Relaxed crystal structures

LiSiAsSe (Pca21), relaxed in r2SCAN+rVV10:
{"group": "Pca2_1", "cell": {"a": 6.689, "b": 8.325, "c": 6.311}, "sites": [["Li", "4a", 0.1118, 0.6225, 0.99], ["Si", "4a", 0.0894, 0.1152, -0.0287], ["As", "4a", 0.0742, 0.1201, 0.3513], ["Se", "4a", 0.0323, 0.646, 0.374]]}

HgAlPSe (Pca21), relaxed in r2SCAN+rVV10:
{"group": "Pca2_1", "cell": {"a": 6.952, "b": 8.316, "c": 6.595}, "sites": [["Hg", "4a", 0.0765, 0.6847, 0.99], ["Al", "4a", 0.0843, 0.1166, -0.0208], ["P", "4a", 0.1049, 0.0924, 0.3378], ["Se", "4a", 0.0549, 0.6286, 0.3908]]}

ZnAlPSe (P3m1), relaxed in r2SCAN+rVV10:
{"group": "P3m1", "cell": {"a": 3.908, "c": 12.908}, "sites": [["Zn", "1b", "1/3", "2/3", 0], ["P", "1b", "1/3", "2/3", 0.1807], ["Al", "1c", "2/3", "1/3", 0.2371], ["P", "1c", "2/3", "1/3", 0.4242], ["Al", "1b", "1/3", "2/3", 0.4791], ["Se", "1b", "1/3", "2/3", 0.6685], ["Zn", "1c", "2/3", "1/3", 0.7408], ["Se", "1c", "2/3", "1/3", 0.9256]]}

AgZnSeBr (Pca21), relaxed in r2SCAN+rVV10:
{"group": "Pca2_1", "cell": {"a": 7.173, "b": 8.481, "c": 6.719}, "sites": [["Ag", "4a", 0.0817, 0.6639, 0.99], ["Zn", "4a", 0.0915, 0.1005, 0.9843], ["Se", "4a", 0.0991, 0.1046, 0.3439], ["Br", "4a", 0.0513, 0.6336, 0.3963]]}

BeAlPSe (P3m1), relaxed in r2SCAN+rVV10:
{"group": "P3m1", "cell": {"a": 3.772, "c": 12.328}, "sites": [["Be", "1b", "1/3", "2/3", 0], ["P", "1b", "1/3", "2/3", 0.1746], ["Al", "1c", "2/3", "1/3", 0.2398], ["P", "1c", "2/3", "1/3", 0.4352], ["Al", "1b", "1/3", "2/3", 0.4988], ["Se", "1b", "1/3", "2/3", 0.698], ["Be", "1c", "2/3", "1/3", 0.7591], ["Se", "1c", "2/3", "1/3", 0.9371]]}
